Relaxed structures: Ia-3 Y2O3(110) on P3121 Te(10-10)

2 cells of Y2O3(110) on 6 of Te(10-10), with [001] along [2-42-3]; the film is strained by +3.4% and −2.6% in the plane and −0.2% along its normal. The learned potential PET-MAD placed the film on the substrate, for up to three pairs of terminations. DFT then relaxed up to 6 Å on each side of the interface, with the rest of the substrate held and the rest of the film rigid, and the same atoms of each slab alone.

The interface (120 O, 108 Te and 80 Y atoms), relaxed in r2SCAN+rVV10:
308
Lattice="8.9331 5.9503 0 -8.9331 11.9007 0 0 0 56" pbc="T T F"
Te -1.718 5.838 7.48
Te 2.749 5.838 7.48
Te 7.215 5.838 7.48
Te -6.184 11.788 7.48
Te -1.718 11.788 7.48
Te 2.749 11.788 7.48
Te 1.069 1.902 8.393
Te -3.398 7.852 8.393
Te 1.069 7.852 8.393
Te 5.535 7.852 8.393
Te -3.398 13.802 8.393
Te 1.069 13.802 8.393
Te -1.65 3.876 9.505
Te 2.817 3.876 9.505
Te -6.116 9.827 9.505
Te -1.65 9.827 9.505
Te 2.817 9.826 9.505
Te -1.65 15.777 9.505
Te -3.894 5.936 11.401
Te 0.573 5.936 11.401
Te 5.039 5.936 11.401
Te -8.361 11.886 11.401
Te -3.894 11.886 11.401
Te 0.573 11.886 11.401
Te -1.185 1.983 12.414
Te -5.651 7.934 12.414
Te -1.185 7.934 12.414
Te 3.282 7.934 12.414
Te -5.651 13.884 12.414
Te -1.185 13.884 12.414
Te 0.592 3.967 13.44
Te 5.059 3.967 13.44
Te -3.874 9.917 13.44
Te 0.592 9.917 13.44
Te 5.059 9.917 13.44
Te 0.592 15.868 13.44
Te -1.641 5.95 15.256
Te 2.826 5.95 15.256
Te 7.292 5.95 15.256
Te -6.107 11.901 15.256
Te -1.641 11.901 15.256
Te 2.826 11.901 15.256
Te 1.048 1.983 16.282
Te -3.418 7.934 16.282
Te 1.048 7.934 16.282
Te 5.515 7.934 16.282
Te -3.418 13.884 16.282
Te 1.048 13.884 16.282
Te -1.641 3.967 17.308
Te 2.826 3.967 17.308
Te -6.107 9.917 17.308
Te -1.641 9.917 17.308
Te 2.826 9.917 17.308
Te -1.641 15.868 17.308
Te -3.874 5.95 19.124
Te 0.592 5.95 19.124
Te 5.059 5.95 19.124
Te -8.341 11.901 19.124
Te -3.874 11.901 19.124
Te 0.592 11.901 19.124
Te -1.185 1.983 20.151
Te -5.651 7.934 20.151
Te -1.185 7.934 20.151
Te 3.282 7.934 20.151
Te -5.651 13.884 20.151
Te -1.185 13.884 20.151
Te 0.592 3.967 21.177
Te 5.059 3.967 21.177
Te -3.874 9.917 21.177
Te 0.592 9.917 21.177
Te 5.059 9.917 21.177
Te 0.592 15.868 21.177
Te -1.641 5.95 22.992
Te 2.826 5.95 22.992
Te 7.292 5.95 22.992
Te -6.107 11.901 22.992
Te -1.641 11.901 22.992
Te 2.826 11.901 22.992
Te 1.048 1.983 24.019
Te -3.418 7.934 24.019
Te 1.048 7.934 24.019
Te 5.515 7.934 24.019
Te -3.418 13.884 24.019
Te 1.048 13.884 24.019
Te -1.628 3.959 25.042
Te 2.824 3.977 25.002
Te -6.106 9.882 25.029
Te -1.621 9.908 25.011
Te 2.864 9.937 25.045
Te -1.658 15.875 25.048
Te -8.289 11.829 26.748
Te 0.412 6.033 26.792
Te -3.815 5.793 26.95
Te -3.713 11.861 26.861
Te 5.046 5.969 26.957
Te 0.703 11.687 27.281
Te -1.183 1.833 27.834
Te 3.132 13.601 27.798
Te -1.62 7.684 27.975
Te -5.525 13.759 27.951
Te 3.401 7.991 28.132
Te -0.957 13.818 28.105
Te 0.755 3.796 28.407
Te -3.959 9.706 28.611
Te 0.672 15.996 28.937
Te 4.834 4.064 29.025
Te 5.111 9.809 29.49
Te -0.426 10.099 29.699
O -2.133 4.837 31.341
O 4.555 8.846 31.276
O -1.673 9.334 31.279
Y 0.013 13.056 31.332
Y 0.074 4.145 31.413
O 7.096 6.385 31.38
Y -1.737 7.04 31.524
O -4.465 11.778 31.471
O -2.04 13.876 31.523
Y 2.601 10.136 31.571
Y -6.176 13.044 31.611
Y -1.677 16.032 31.555
O 2.043 3.208 31.718
O 0.364 6.167 31.74
O 2.027 12.156 31.741
O 0.46 15.101 31.684
Y 4.969 6.642 31.772
Y -4.029 9.688 31.819
O 5.105 4.454 31.902
O -3.819 7.467 31.854
O -7.65 12.23 32.947
O 1.277 9.248 32.986
Y -3.035 12.722 33.025
Y 5.914 9.75 33.083
O -0.698 12.084 33.137
O -0.74 3.202 33.174
O 3.219 6.223 33.203
O -5.7 9.183 33.225
Y 3.497 3.983 33.287
Y 8.017 6.917 33.313
Y 3.524 12.906 33.258
Y -0.898 9.885 33.395
O 3.814 10.603 33.373
O -5.114 13.627 33.443
Y 1.161 7.066 33.573
O 5.781 7.566 33.617
O -1.153 7.677 33.58
O -3.075 10.467 33.638
Y 1.179 15.996 33.569
O -1.097 16.617 33.608
O -2.356 4.61 35.041
O 4.91 4.612 35.043
O -4.022 7.575 35.044
Y 2.252 10.117 34.985
Y -6.7 13.091 34.991
O -2.337 13.517 35.045
O 2.165 12.389 35.137
O 2.145 3.478 35.154
Y 4.328 6.763 35.198
Y -4.595 9.732 35.206
Y -0.12 12.699 35.228
Y -0.117 3.767 35.253
O 0.292 5.921 35.3
O 0.307 14.839 35.3
O 0.013 1.468 35.384
O 2.383 7.941 35.36
O 0.026 10.385 35.393
O -6.543 10.917 35.354
Y -1.932 15.686 35.446
Y -1.937 6.774 35.455
O 5.682 7.661 36.747
O -3.251 10.637 36.747
Y 3.685 3.757 36.813
O 3.518 10.39 36.81
Y 3.685 12.682 36.813
O -5.415 13.365 36.81
O -0.786 7.924 37.018
O -0.786 16.85 37.018
O 3.371 5.923 37.125
Y 1.294 6.923 37.071
O -5.562 8.898 37.125
Y 5.759 9.899 37.069
Y -3.174 12.874 37.069
Y 1.294 15.849 37.071
O -0.933 3.459 37.33
Y 7.83 7.116 37.328
Y -1.103 10.091 37.328
O -0.933 12.385 37.33
O -3.098 6.185 37.393
O -3.098 15.11 37.393
Y 4.508 7.078 38.69
Y -4.425 10.053 38.69
O 2.593 3.452 38.764
O 0.203 5.917 38.784
O 2.293 7.926 38.846
O -6.64 10.901 38.846
O 2.593 12.378 38.764
O 0.203 14.843 38.784
Y 2.707 10.086 38.923
Y -6.226 13.061 38.923
O 0.427 1.454 39.017
Y -1.747 7.074 38.951
O 0.427 10.379 39.017
Y -1.747 15.999 38.951
O 6.598 6.271 39.123
O -2.336 9.246 39.123
O 4.913 9.241 39.084
O -4.02 12.216 39.084
Y 0.347 3.748 39.181
Y 0.347 12.674 39.181
O -3.205 6.288 40.487
O -3.205 15.213 40.487
O 3.755 6.168 40.584
Y 1.443 6.76 40.568
O -5.178 9.143 40.584
Y 1.443 15.685 40.568
O -1.267 3.212 40.694
O -1.267 12.137 40.694
Y 3.524 3.949 40.806
Y 7.993 6.921 40.806
Y -0.941 9.897 40.806
Y 3.524 12.875 40.806
O -0.614 7.657 40.919
O -0.614 16.582 40.919
Y 5.609 10.064 41.042
O 3.296 10.655 41.026
Y -3.324 13.039 41.042
O -5.637 13.63 41.026
O 1.322 4.584 41.125
O 1.322 13.51 41.125
Y -2.231 7.122 42.431
Y -2.231 16.047 42.431
O 0.454 1.625 42.488
O 2.138 7.583 42.526
O -6.795 10.558 42.526
O 0.454 10.551 42.488
O 6.624 6.443 42.595
O -2.309 9.419 42.595
Y -0.135 3.796 42.66
Y 4.346 6.736 42.688
Y -4.588 9.712 42.688
Y -0.135 12.721 42.66
O 4.457 4.445 42.848
O -2.086 4.955 42.827
O -4.476 7.42 42.848
O 4.756 8.898 42.764
O -4.177 11.873 42.764
O -2.086 13.88 42.827
Y 2.547 9.745 42.921
Y -6.386 12.72 42.921
O 1.232 4.668 44.202
O 1.232 13.593 44.202
Y 8.157 6.718 44.281
O -0.95 7.408 44.267
Y -0.776 9.693 44.281
O -0.95 16.334 44.267
Y 1.293 6.925 44.513
Y 5.749 9.881 44.53
O 3.677 10.897 44.507
Y -3.184 12.857 44.53
O -5.256 13.872 44.507
Y 1.293 15.85 44.513
O -1.103 2.932 44.579
O -1.103 11.858 44.579
Y 3.348 4.147 44.765
O 3.528 6.433 44.812
O -5.405 9.408 44.812
Y 3.348 13.073 44.765
O 1.386 9.161 44.874
O -7.547 12.136 44.874
Y -0.007 4.068 46.177
O 7.016 6.395 46.207
O -1.918 9.371 46.207
Y -0.007 12.994 46.177
O -2.184 4.938 46.268
O 4.675 8.88 46.288
O -4.258 11.855 46.288
O -2.184 13.863 46.268
Y -1.79 7.089 46.403
Y -1.79 16.015 46.403
O 4.841 4.444 46.54
O 0.423 6.257 46.494
O -4.092 7.419 46.54
Y 2.735 10.043 46.522
Y -6.198 13.018 46.522
O 0.423 15.182 46.494
O 2.128 3.302 46.612
O 2.128 12.227 46.612
Y 4.729 6.732 46.811
Y -4.204 9.707 46.811
O 1.223 9.208 47.898
O -7.711 12.183 47.898
O -0.771 3.146 47.976
Y 5.924 9.655 47.978
O -0.771 12.071 47.976
Y -3.009 12.63 47.978
Y 3.486 3.935 48.125
Y 7.909 6.912 48.142
Y -1.024 9.887 48.142
Y 3.486 12.86 48.125
O 3.01 6.093 48.209
O -5.923 9.068 48.209
Y 1.05 7.166 48.311
O 4.099 10.831 48.321
O -4.834 13.806 48.321
Y 1.05 16.092 48.311
O -1.092 7.625 48.437
O -1.092 16.55 48.437
O 5.856 7.558 48.515
O -3.077 10.533 48.515

The strained slab of Ia-3 Y2O3(110) alone (120 O and 80 Y atoms), relaxed in r2SCAN+rVV10:
200
Lattice="8.9331 5.9503 0 -8.9331 11.9007 0 0 0 30.24" pbc="T T F"
O 7.192 6.404 6.545
O -1.741 9.379 6.545
Y 0.117 4.239 6.596
O -1.965 4.946 6.577
O 4.5 8.821 6.556
O -4.433 11.797 6.556
Y 0.117 13.165 6.596
O -1.965 13.872 6.576
O 2.097 3.227 6.786
Y -1.69 7.151 6.793
Y 2.8 10.091 6.842
O 2.097 12.153 6.786
Y -6.133 13.066 6.842
Y -1.69 16.077 6.793
O 0.481 6.269 6.876
O 0.481 15.195 6.876
O 5.116 4.509 7.014
Y 5.029 6.745 6.986
O -3.817 7.484 7.014
Y -3.905 9.72 6.986
O 1.334 9.295 8.167
Y 5.954 9.791 8.16
O -7.599 12.27 8.167
Y -2.979 12.767 8.16
O -0.633 3.248 8.328
O -0.633 12.174 8.328
Y 3.553 4.037 8.425
O 3.271 6.254 8.409
O -5.662 9.229 8.409
Y 3.552 12.962 8.425
Y 8.069 6.965 8.502
Y -0.864 9.94 8.502
O 3.877 10.684 8.61
O -5.056 13.659 8.609
Y 1.223 7.118 8.768
O 5.881 7.593 8.826
O -1.078 7.734 8.808
O -3.052 10.568 8.826
Y 1.223 16.044 8.768
O -1.078 16.66 8.808
O -2.31 4.635 10.203
O 4.947 4.639 10.213
O -3.986 7.614 10.213
Y 2.273 10.164 10.187
Y -6.66 13.139 10.187
O -2.31 13.56 10.203
O 2.192 3.514 10.318
O 2.192 12.439 10.318
Y -0.085 3.81 10.429
Y 4.378 6.802 10.38
Y -4.555 9.777 10.38
Y -0.086 12.735 10.429
O 0.341 5.955 10.485
O 2.43 7.986 10.55
O -6.503 10.961 10.55
O 0.341 14.881 10.486
O 0.059 1.509 10.575
Y -1.901 6.799 10.639
O 0.059 10.434 10.575
Y -1.901 15.724 10.639
O 5.719 7.701 11.929
O -3.214 10.677 11.929
Y 3.723 3.797 11.995
O 3.555 10.43 11.992
Y 3.723 12.722 11.995
O -5.378 13.405 11.992
O -0.749 7.964 12.2
O -0.749 16.89 12.2
O 3.409 5.963 12.307
Y 1.332 6.963 12.253
O -5.524 8.938 12.307
Y 5.796 9.939 12.251
Y -3.137 12.914 12.251
Y 1.332 15.889 12.253
O -0.896 3.499 12.512
Y 7.868 7.156 12.51
Y -1.066 10.131 12.51
O -0.896 12.425 12.512
O -3.06 6.225 12.575
O -3.061 15.15 12.575
O 2.63 3.492 13.947
Y 4.545 7.118 13.873
Y -4.388 10.093 13.873
O 2.63 12.418 13.947
O 0.24 5.957 13.966
O 2.331 7.966 14.029
O -6.602 10.941 14.029
O 0.24 14.883 13.966
Y -1.71 7.114 14.133
Y 2.744 10.126 14.105
Y -6.189 13.101 14.105
Y -1.71 16.039 14.133
O 0.464 1.494 14.199
O 0.464 10.419 14.199
O 6.635 6.311 14.305
O -2.298 9.286 14.305
O 4.951 9.281 14.266
O -3.982 12.256 14.266
Y 0.384 3.788 14.363
Y 0.384 12.714 14.363
O -3.167 6.328 15.669
O -3.167 15.253 15.669
O 3.793 6.208 15.766
Y 1.48 6.8 15.75
O -5.14 9.183 15.766
Y 1.48 15.725 15.75
O -1.23 3.252 15.876
O -1.23 12.178 15.876
Y 3.562 3.989 15.988
Y 8.03 6.962 15.988
Y -0.903 9.937 15.988
Y 3.562 12.915 15.988
O -0.577 7.697 16.101
O -0.577 16.622 16.101
Y 5.646 10.104 16.224
O 3.333 10.695 16.208
Y -3.287 13.079 16.224
O -5.6 13.67 16.208
O 1.359 4.624 16.307
O 1.359 13.55 16.307
Y -2.193 7.162 17.613
Y -2.193 16.087 17.613
O 0.492 1.665 17.67
O 2.176 7.623 17.709
O -6.757 10.598 17.709
O 0.492 10.591 17.67
Y -0.098 3.836 17.842
O 6.661 6.483 17.777
O -2.272 9.459 17.777
Y -0.097 12.761 17.842
Y 4.383 6.776 17.87
O 4.794 8.938 17.947
Y -4.55 9.752 17.87
O -4.139 11.913 17.947
O 4.495 4.485 18.03
O -2.049 4.995 18.009
O -4.438 7.46 18.03
O -2.049 13.92 18.009
Y 2.584 9.785 18.103
Y -6.349 12.76 18.103
O 1.269 4.708 19.384
O -0.913 7.448 19.449
O 1.269 13.633 19.384
O -0.912 16.374 19.449
Y 8.194 6.758 19.463
Y -0.739 9.733 19.463
Y 1.33 6.965 19.696
Y 5.786 9.921 19.712
O 3.715 10.937 19.689
Y -3.147 12.897 19.712
O -5.218 13.912 19.689
Y 1.33 15.89 19.696
O -1.065 2.972 19.761
O -1.065 11.898 19.761
Y 3.385 4.187 19.947
Y 3.385 13.113 19.947
O 3.566 6.473 19.994
O -5.367 9.448 19.994
O 1.423 9.201 20.056
O -7.51 12.176 20.056
Y 0.031 4.108 21.359
O -2.147 4.978 21.45
O 7.053 6.435 21.39
O -1.88 9.411 21.39
Y 0.031 13.034 21.359
O -2.147 13.903 21.45
O 4.712 8.92 21.47
O -4.221 11.895 21.47
Y -1.753 7.129 21.585
Y -1.752 16.055 21.585
O 4.879 4.484 21.722
O 0.46 6.297 21.676
O -4.054 7.459 21.722
Y 2.773 10.082 21.704
Y -6.161 13.058 21.704
O 0.46 15.222 21.676
O 2.166 3.342 21.794
O 2.166 12.268 21.794
Y 4.766 6.772 21.994
Y -4.167 9.747 21.994
O 1.26 9.248 23.08
O -7.673 12.223 23.08
O -0.734 3.186 23.158
Y 5.961 9.695 23.16
O -0.734 12.111 23.158
Y -2.972 12.67 23.16
Y 3.523 3.975 23.307
Y 7.946 6.952 23.325
Y -0.987 9.927 23.325
Y 3.523 12.9 23.307
O 3.047 6.133 23.391
O -5.886 9.108 23.391
Y 1.087 7.206 23.493
O 4.136 10.871 23.503
O -4.797 13.846 23.503
Y 1.087 16.132 23.493
O -1.055 7.665 23.619
O -1.055 16.59 23.619
O 5.893 7.598 23.697
O -3.04 10.573 23.697

The interface (120 O, 108 Te and 80 Y atoms), relaxed in r2SCAN+rVV10:
308
Lattice="8.9331 5.9503 0 -8.9331 11.9007 0 0 0 56" pbc="T T F"
Te -1.718 5.838 7.5
Te 2.749 5.838 7.5
Te 7.215 5.838 7.5
Te -6.184 11.788 7.5
Te -1.718 11.788 7.5
Te 2.749 11.788 7.5
Te 1.069 1.902 8.413
Te -3.398 7.852 8.413
Te 1.069 7.852 8.413
Te 5.535 7.852 8.413
Te -3.398 13.802 8.413
Te 1.069 13.802 8.413
Te -1.65 3.876 9.525
Te 2.817 3.876 9.525
Te -6.116 9.827 9.525
Te -1.65 9.827 9.525
Te 2.817 9.826 9.525
Te -1.65 15.777 9.525
Te -3.894 5.936 11.421
Te 0.573 5.936 11.421
Te 5.039 5.936 11.421
Te -8.361 11.886 11.421
Te -3.894 11.886 11.421
Te 0.573 11.886 11.421
Te -1.185 1.983 12.434
Te -5.651 7.934 12.434
Te -1.185 7.934 12.434
Te 3.282 7.934 12.434
Te -5.651 13.884 12.434
Te -1.185 13.884 12.434
Te 0.592 3.967 13.46
Te 5.059 3.967 13.46
Te -3.874 9.917 13.46
Te 0.592 9.917 13.46
Te 5.059 9.917 13.46
Te 0.592 15.868 13.46
Te -1.641 5.95 15.276
Te 2.826 5.95 15.276
Te 7.292 5.95 15.276
Te -6.107 11.901 15.276
Te -1.641 11.901 15.276
Te 2.826 11.901 15.276
Te 1.048 1.983 16.302
Te -3.418 7.934 16.302
Te 1.048 7.934 16.302
Te 5.515 7.934 16.302
Te -3.418 13.884 16.302
Te 1.048 13.884 16.302
Te -1.641 3.967 17.329
Te 2.826 3.967 17.329
Te -6.107 9.917 17.329
Te -1.641 9.917 17.329
Te 2.826 9.917 17.329
Te -1.641 15.868 17.329
Te -3.874 5.95 19.145
Te 0.592 5.95 19.145
Te 5.059 5.95 19.145
Te -8.341 11.901 19.145
Te -3.874 11.901 19.145
Te 0.592 11.901 19.145
Te -1.185 1.983 20.171
Te -5.651 7.934 20.171
Te -1.185 7.934 20.171
Te 3.282 7.934 20.171
Te -5.651 13.884 20.171
Te -1.185 13.884 20.171
Te 0.592 3.967 21.197
Te 5.059 3.967 21.197
Te -3.874 9.917 21.197
Te 0.592 9.917 21.197
Te 5.059 9.917 21.197
Te 0.592 15.868 21.197
Te -1.641 5.95 23.013
Te 2.826 5.95 23.013
Te 7.292 5.95 23.013
Te -6.107 11.901 23.013
Te -1.641 11.901 23.013
Te 2.826 11.901 23.013
Te 1.048 1.983 24.039
Te -3.418 7.934 24.039
Te 1.048 7.934 24.039
Te 5.515 7.934 24.039
Te -3.418 13.884 24.039
Te 1.048 13.884 24.039
Te 2.825 3.95 25.015
Te -1.64 9.928 25.041
Te -1.648 3.951 25.065
Te -6.105 9.918 25.075
Te 2.796 9.93 25.066
Te -1.611 15.908 25.082
Te 0.622 5.984 26.737
Te -3.883 11.955 26.816
Te -8.181 11.814 26.858
Te 5.101 5.933 27.04
Te -3.984 5.991 26.993
Te 0.583 12.014 26.955
Te -1.265 7.795 27.816
Te -1.061 1.863 27.871
Te -5.794 13.763 27.935
Te 3.355 7.91 28.137
Te -5.726 7.983 28.062
Te -1.032 14.052 28.182
Te 0.689 3.907 28.631
Te -3.714 9.882 28.674
Te 0.149 10.019 28.866
Te 4.763 4.048 29.064
Te 4.944 10.004 29.119
Te 0.622 15.989 29.42
O 0.101 15.26 31.261
Y 1.99 1.476 31.437
O 2.214 3.636 31.426
O 0.022 6.387 31.355
O 2.208 12.6 31.415
Y 2.117 10.399 31.452
O 6.27 6.015 31.605
O -2.707 9.003 31.599
O -6.551 11.176 31.556
Y -0.015 4.242 31.729
Y 4.432 7.158 31.676
O 2.528 8.282 31.676
Y -4.512 10.172 31.741
Y 0.013 13.022 31.718
Y -1.999 6.951 31.875
Y -2.08 15.866 31.9
O 0.005 1.935 31.971
O -2.175 4.713 31.964
O 0.08 10.821 32.035
O -2.099 13.627 32.029
Y 1.248 7.079 33.062
O 5.491 8.18 33.239
Y 1.264 15.983 33.162
O 3.453 6.185 33.31
Y 7.455 7.008 33.328
O 3.168 10.68 33.314
O -3.435 11.168 33.274
O -5.799 13.591 33.272
Y 3.035 4.016 33.419
O -5.508 9.195 33.366
Y -1.466 9.973 33.363
Y 3.061 12.951 33.429
O 5.313 3.706 33.539
O 0.87 4.895 33.634
O -3.62 6.695 33.563
O -0.874 7.833 33.598
O 0.825 13.82 33.597
O -0.867 16.712 33.555
Y 5.42 10.374 33.677
Y -3.512 13.347 33.693
O -0.014 1.849 34.978
O -0.023 10.784 34.99
Y 4.274 7.356 35.082
O 1.976 7.933 35.074
Y -4.634 10.338 35.121
O -6.968 10.907 35.081
O -1.923 4.943 35.216
O -1.931 13.876 35.228
Y -2.259 7.183 35.31
Y 2.189 10.149 35.312
Y -6.751 13.135 35.314
Y -2.264 16.116 35.319
O 6.346 6.446 35.388
O -2.59 9.432 35.404
O 2.439 3.432 35.538
Y 0.125 4.034 35.547
O 2.42 12.377 35.533
Y 0.119 12.955 35.549
O 4.412 9.504 35.633
O -4.527 12.488 35.638
Y 7.957 6.981 36.93
Y -0.977 9.956 36.93
O 5.271 3.552 36.988
O -3.662 6.527 36.988
O 3.587 6.52 37.026
O -5.346 9.495 37.026
O -0.898 7.66 37.095
O -0.898 16.585 37.095
Y -3.072 4.357 37.159
Y 1.38 7.367 37.188
Y -7.553 10.342 37.188
Y -3.072 13.283 37.159
O -1.121 3.198 37.326
O 0.97 5.205 37.264
O 1.268 9.658 37.347
O -1.121 12.123 37.326
O -7.665 12.633 37.347
O 0.97 14.131 37.264
Y 3.179 4.358 37.42
Y 3.179 13.283 37.42
O 4.511 9.417 38.716
O -4.422 12.392 38.716
Y 6.507 4.396 38.782
O 6.675 6.689 38.779
Y -2.426 7.371 38.782
O -2.259 9.664 38.779
O 2.045 3.203 38.987
Y -0.035 4.205 39.04
Y 4.434 7.179 39.039
Y -4.499 10.154 39.039
O 2.045 12.129 38.987
Y -0.035 13.13 39.04
O -2.112 5.205 39.095
O -2.112 14.13 39.095
O 2.193 7.669 39.3
Y 2.362 9.962 39.298
O -6.74 10.644 39.3
Y -6.571 12.937 39.298
O 4.357 4.943 39.363
O -4.576 7.918 39.363
O -1.334 7.675 40.734
Y 5.685 10 40.66
Y -3.249 12.975 40.66
O -1.334 16.601 40.734
O -1.034 3.202 40.816
O 1.056 5.211 40.753
O -1.034 12.127 40.816
O 1.056 14.136 40.753
Y 3.007 4.054 40.921
Y 7.485 6.992 40.892
Y -1.448 9.967 40.892
Y 3.007 12.98 40.921
O 0.833 0.749 40.986
O 0.833 9.674 40.986
O 5.279 7.837 41.053
O -3.654 10.813 41.053
O 3.595 10.807 41.092
O -5.338 13.782 41.092
Y 0.912 7.38 41.15
Y 0.912 16.305 41.15
Y -0.183 4.368 42.538
O 4.464 4.84 42.456
O -4.469 7.815 42.456
Y -0.183 13.294 42.538
O -2.496 4.96 42.553
O -2.496 13.885 42.553
O 2.526 7.916 42.664
O -6.407 10.891 42.664
Y -2.265 7.178 42.776
Y 2.2 10.157 42.776
Y -6.733 13.132 42.776
Y -2.265 16.104 42.776
O 1.874 3.471 42.888
O 1.874 12.397 42.888
O 6.897 6.423 42.995
Y 4.584 7.015 43.011
O -2.036 9.398 42.995
Y -4.349 9.99 43.011
O -0.063 6.544 43.094
O -0.063 15.469 43.094
O 0.78 0.569 44.437
Y 3.515 4.011 44.397
O 0.78 9.495 44.437
Y 3.515 12.936 44.397
O -0.893 3.52 44.486
O -0.893 12.446 44.486
Y -3.088 4.387 44.637
Y 1.407 7.312 44.621
Y -7.526 10.287 44.621
O 3.574 10.622 44.55
Y -3.088 13.313 44.637
O -5.359 13.597 44.55
O 5.433 8.177 44.74
O -3.5 11.152 44.74
O 3.364 6.176 44.805
O -3.166 6.691 44.832
O -5.569 9.151 44.805
O -3.166 15.617 44.832
Y 7.618 7.331 44.856
Y -1.315 10.306 44.856
Y 2.023 1.389 46.231
O 2.176 3.687 46.175
O 0.057 6.397 46.198
Y 2.023 10.314 46.231
O 2.176 12.613 46.175
O 0.057 15.322 46.198
Y -0.048 4.182 46.538
O 6.494 6.194 46.484
O 2.312 8.172 46.54
O -2.44 9.169 46.484
O -6.622 11.147 46.54
Y -0.048 13.107 46.538
Y 4.38 7.202 46.634
Y -4.553 10.177 46.634
O -2.307 4.679 46.764
O -2.307 13.604 46.764
O -0.126 1.944 46.87
Y -2.124 6.994 46.872
O -0.126 10.87 46.87
Y -2.124 15.92 46.872
O 3.281 6.128 48.129
Y 1.171 6.907 48.053
O -5.652 9.103 48.129
O 3.167 10.643 48.095
O -5.766 13.618 48.095
Y 1.171 15.832 48.053
Y 2.965 4.028 48.202
Y 7.445 6.995 48.239
Y -1.488 9.97 48.239
Y 2.965 12.953 48.202
O 5.221 3.629 48.325
O -3.713 6.604 48.325
O 5.642 8.229 48.31
O -3.291 11.205 48.31
Y 5.225 10.375 48.415
Y -3.709 13.351 48.415
O 0.846 4.756 48.466
O -0.713 7.995 48.49
O 0.846 13.682 48.466
O -0.713 16.921 48.49
